Relaxed surfaces of Na3Ga3As2TeO14 (P321)

Miller indices refer to the conventional cell with roughly a = 8.2 Å, c = 5.1 Å. A slab's termination, or an adsorbate's site, needn't be the most stable one. Unless it was free, the lattice is the bulk crystal's, which may come from another functional.

A (10-10) slab (4 As, 6 Ga, 6 Na, 28 O and 2 Te atoms), relaxed in PBEsol:
46
Lattice="4.9929 0 0 0 8.2879 0 0 0 29.6006" pbc="T T F"
O 2.98 7.249 7.528
Na 4.945 6.396 8.271
O 3.184 1.547 8.646
As 2.522 8.224 8.775
O 0.915 8.265 9.188
O 3.814 4.327 9.564
Ga 2.735 2.832 9.805
O 3.354 7.635 10.245
O 1.098 5.512 10.279
O 1.019 2.747 10.446
Te 4.969 4.226 11.109
Na 0.047 0.582 11.225
Ga 2.474 6.348 11.181
O 3.652 2.702 11.599
O 3.764 5.368 12.096
O 1.515 7.25 12.528
O 0.999 4.214 12.742
Ga 2.429 3.086 12.967
O 1.541 1.51 13.452
As 2.276 8.256 13.686
O 3.927 8.277 13.686
Na 4.988 5.9 14.179
O 3.435 3.541 14.452
O 1.558 7.685 15.149
Na 0.005 1.756 15.422
O 1.066 4.133 15.914
As 2.717 4.112 15.914
O 3.452 5.654 16.149
Ga 2.564 7.229 16.633
O 3.994 0.07 16.859
O 3.478 3.106 17.073
O 1.229 1.224 17.504
O 1.341 6.846 18.001
Ga 2.518 2.204 18.42
Na 4.946 4.726 18.376
Te 0.023 0.082 18.491
O 3.974 6.891 19.154
O 3.895 1.368 19.321
O 1.639 3.491 19.355
Ga 2.258 6.976 19.796
O 1.179 0.183 20.037
O 4.078 4.121 20.413
As 2.471 4.08 20.826
O 1.809 5.691 20.954
Na 0.048 2.252 21.33
O 2.013 3.105 22.072

A (10-11) slab (6 As, 9 Ga, 9 Na, 42 O and 3 Te atoms), relaxed in PBEsol with the first 27 atoms held:
69
Lattice="8.2879 0 0 4.1439 8.7433 0 0 0 27.0237" pbc="T T F"
O 10.882 6.664 11.206
Na 6.534 0.357 11.416
O 8.106 2.224 11.509
O 5.034 2.828 11.603
Ga 6.208 4.277 11.731
O 5.034 5.726 11.858
O 8.106 6.33 11.953
Na 6.534 8.196 12.045
O 2.594 1.89 12.256
Ga 9.328 2.799 12.759
As 4.144 2.199 12.933
O 4.804 0.624 13.137
O 9.728 4.54 13.198
O 4.144 8.263 13.272
O 7.029 4.282 13.378
Na 3.508 5.702 13.78
Te 8.288 5.702 13.78
O 7.029 7.123 14.183
O 4.144 3.142 14.289
O 8.948 2.038 14.424
O 9.728 6.865 14.362
As 8.288 0.463 14.627
Ga 9.328 8.606 14.801
O 6.738 0.772 15.304
Na 6.534 3.209 15.515
O 8.106 5.075 15.607
O 5.034 5.679 15.702
O 6.687 2.883 7.214
O 12.108 8.64 7.31
O 4.897 0.329 7.54
Ga 6.61 1.021 7.678
O 7.968 3.344 7.707
Na 6.318 5.215 8.016
O 6.672 7.83 8.03
Ga 5.112 8.722 8.542
As 8.194 8.204 8.754
O 8.863 6.629 8.961
O 1.406 1.673 9.191
O 4.192 5.217 9.244
O 6.888 1.484 9.48
Na 3.433 2.765 9.687
Te 8.236 2.827 9.671
O 7.016 4.308 10.099
O 3.963 0.292 10.193
O 9.669 4.065 10.19
O 4.817 7.847 10.223
As 4.138 6.303 10.489
Ga 9.291 5.835 10.57
Na 2.553 2.576 15.82
Ga 6.181 7.125 15.78
O 5.042 8.6 15.99
O 4.019 0.585 16.143
O 2.559 4.824 16.602
Ga 9.159 5.649 17.002
As 4.16 5.168 17.107
O 4.731 3.543 17.347
O 7.259 7.01 17.259
O 9.811 7.368 17.466
Na 11.805 8.64 17.834
O 7.731 2.556 17.888
Te 8.358 8.521 17.867
O 4.377 6.233 18.356
Ga 5.929 2.741 18.498
O 5.549 0.964 18.558
O 8.647 5.064 18.671
As 8.356 3.459 19.332
O 7.239 8.695 19.283
Na 6.491 6.201 19.355
O 6.631 3.78 19.856

A (11-21) slab (8 As, 12 Ga, 12 Na, 56 O and 4 Te atoms), relaxed in PBEsol with the first 46 atoms held:
92
Lattice="9.6756 0 0 -0.9731 9.6266 0 0 0 29.6064" pbc="T T F"
O 1.361 8.84 11.789
As 7.311 0.952 12.259
O 5.606 1.167 12.299
O 4.408 6.273 12.283
As 0.418 7.598 12.514
O 6.525 8.883 12.477
O 3.01 2.402 12.63
Na 8.158 4.494 12.632
Na 3.651 8.568 12.632
O 5.798 4.089 13.112
Ga 4.755 2.575 13.187
Ga 2.084 4.99 13.187
O 8.163 1.895 13.314
Na 1.074 1.188 13.492
O 1.559 6.758 13.49
O 6.976 6.32 13.742
O -0.532 8.45 13.667
O 0.597 4.029 13.787
Te 5.153 5.7 13.981
Ga 7.332 8.11 13.975
O 3.485 4.783 14.36
O 4.664 7.483 14.571
O 2.143 9.505 14.649
O 4.911 2.063 14.978
As 0.212 3.802 15.448
O 8.182 4.017 15.488
O 6.985 9.123 15.472
As 3.968 0.821 15.703
O 0.399 2.107 15.665
Na 7.2 1.792 15.82
O 5.587 5.252 15.819
Na 1.059 7.344 15.82
O 8.374 6.939 16.301
Ga 7.332 5.425 16.376
Ga 4.66 7.84 16.376
O 1.064 4.745 16.503
Na 3.651 4.038 16.68
O 4.135 9.609 16.678
O 3.018 1.673 16.856
O -0.123 9.17 16.931
O 3.173 6.879 16.976
Ga 1.206 1.334 17.164
Te 7.729 8.55 17.17
O 6.062 7.633 17.549
O 8.214 0.707 17.759
O 5.692 2.729 17.837
O 4.591 7.883 7.554
O 6.691 3.508 8.362
O 8.362 5.92 8.589
O 1.833 8.06 8.682
As 3.565 7.633 8.78
As 7.367 4.746 9.213
Na 5.447 1.88 9.286
Na 0.861 5.643 9.313
O 1.114 3.188 9.353
O 3.368 6.04 9.409
O 3.108 1.353 9.832
Na 7.453 7.627 9.985
Ga 2.008 9.224 10.111
O 6.25 5.694 10.186
O 3.84 8.69 10.178
Ga 9.237 2.482 10.297
O 4.146 3.532 10.455
O 8.266 3.985 10.54
O 7.831 1.169 10.607
Ga 4.524 5.321 10.651
Te 2.373 2.83 10.802
O 1.917 4.626 11.427
O 0.829 1.85 11.468
O -0.481 6.71 11.459
O 7.368 4.982 18.255
O 0.778 2.33 18.606
As 2.945 6.623 18.654
Na 0.548 4.562 18.808
O 3.029 4.914 18.782
Na 4.814 0.44 18.889
As 6.492 3.653 18.946
O 1.231 6.81 18.88
O 8.233 8.023 18.981
Ga 0.328 8.391 19.009
Ga 8.901 1.589 19.305
O 2.395 0.074 19.425
O 3.933 7.518 19.621
Na 6.182 6.743 19.678
O 7.653 2.811 19.89
O 3.799 1.993 20.032
Ga 3.654 3.794 20.141
O 5.443 4.437 20.109
O 0.153 0.972 20.773
Te 2.038 1.5 20.785
O 1.958 3.462 20.96
O 2.492 0.764 22.338

A (21-31) slab (10 As, 15 Ga, 15 Na, 70 O and 5 Te atoms), relaxed in PBEsol with the first 46 atoms held:
115
Lattice="9.6756 0 0 1.6034 12.8777 0 0 0 27.8504" pbc="T T F"
O 3.018 3.912 11.71
Na 3.635 12.701 11.686
O 5.108 2.23 11.957
Ga 5.633 0.441 12.101
Ga 1.206 3.66 12.092
O 7.487 7.376 12.177
As 2.789 9.177 12.202
O 10.759 9.395 12.188
O 8.163 10.674 12.202
O 0.85 1.867 12.309
O 10.951 12.428 12.252
O 5.692 5.178 12.399
Te 8.703 1.326 12.695
Ga 9.908 10.979 12.699
O 8.214 3.199 12.824
O 2.976 7.588 12.833
O 5.75 12.537 12.921
O 3.641 10.352 12.991
Na 9.777 7.321 13.061
As 6.544 6.352 13.187
O 7.035 0.531 13.289
O 0.859 5.011 13.292
Na 6.227 9.711 13.338
Na 4.608 3.374 14.07
O 5.594 7.463 14.093
O 7.685 5.78 14.34
Ga 8.21 3.992 14.485
Ga 3.782 7.21 14.476
O 2.056 0.068 14.572
O 9.136 1.347 14.586
O 2.248 3.101 14.635
O 10.064 10.927 14.561
As 5.365 12.728 14.586
O 3.427 5.418 14.693
O 8.269 8.729 14.783
Ga 1.206 1.652 15.083
Te 1.603 4.877 15.079
O 1.114 6.75 15.208
O 5.552 11.139 15.216
O 6.723 3.21 15.305
O 4.614 1.025 15.374
Na 2.678 10.872 15.444
As 9.121 9.903 15.571
Na 7.2 0.384 15.722
O 9.612 4.082 15.673
O 3.435 8.562 15.675
O 2.119 0.071 7.306
O 1.897 10.631 7.724
O 10.11 4.549 8.127
As 3.044 11.716 8.202
Na 1.486 2.189 8.428
Na 5.857 12.814 8.546
O 7.035 10.692 8.564
O 4.426 10.889 8.865
Na 10.654 8.99 9.264
As 9.748 5.39 9.532
O 8.059 5.853 9.636
O 2.412 12.708 9.569
O 5.537 7.637 9.694
O 4.917 3.896 9.767
Ga 4.874 9.344 9.817
O 1.086 6.659 9.933
O 9.582 11.107 9.91
O 3.163 1.65 9.992
O 8.392 8.864 10.004
Ga 7.265 7.43 10.249
Ga 10.41 12.649 10.219
Te 7.709 10.655 10.308
O 7.314 12.565 10.441
O 3.144 9.02 10.532
Na 3.976 6.009 10.553
As 4.036 2.874 10.74
O 9.754 4.1 10.695
O 8.125 1.366 10.844
Na 7.071 3.841 10.771
O 6.026 10.085 11.053
Na 7.24 6.962 16.349
O 8.178 11.044 16.447
O 10.318 9.351 16.664
O 2.112 4.818 16.947
Ga 3.875 5.244 16.912
Ga 1.013 7.537 16.882
Ga 6.39 10.847 16.88
O 1.31 1.637 16.992
As 6.45 3.35 16.999
O 4.899 6.697 16.997
O 4.732 3.649 17.092
O 10.742 12.384 17.112
O 5.978 9.028 17.206
O 6.474 1.718 17.535
Te 4.045 8.423 17.537
Na 3.948 1.496 17.639
O 7.358 4.487 17.744
O 9.185 6.847 17.668
O 3.439 10.224 17.837
O 5.58 12.182 17.762
As 0.324 0.623 17.991
O 2.475 7.465 17.987
Na 9.599 4.166 18.229
Na 10.317 10.458 18.743
O 8.93 1.684 18.861
Ga 4.304 11.563 18.912
Ga 7.207 0.905 19.079
Ga 6.446 8.708 19.165
O 7.286 10.324 19.165
O 2.959 12.819 19.172
O 4.672 8.283 19.333
As 9.089 7.063 19.429
O 7.371 7.236 19.625
O 9.064 12.081 19.68
O 9.846 8.493 19.825
O 5.49 0.753 19.919
O 9.6 5.624 20.071
O 5.262 11.498 20.473
Te 7.218 11.775 20.511
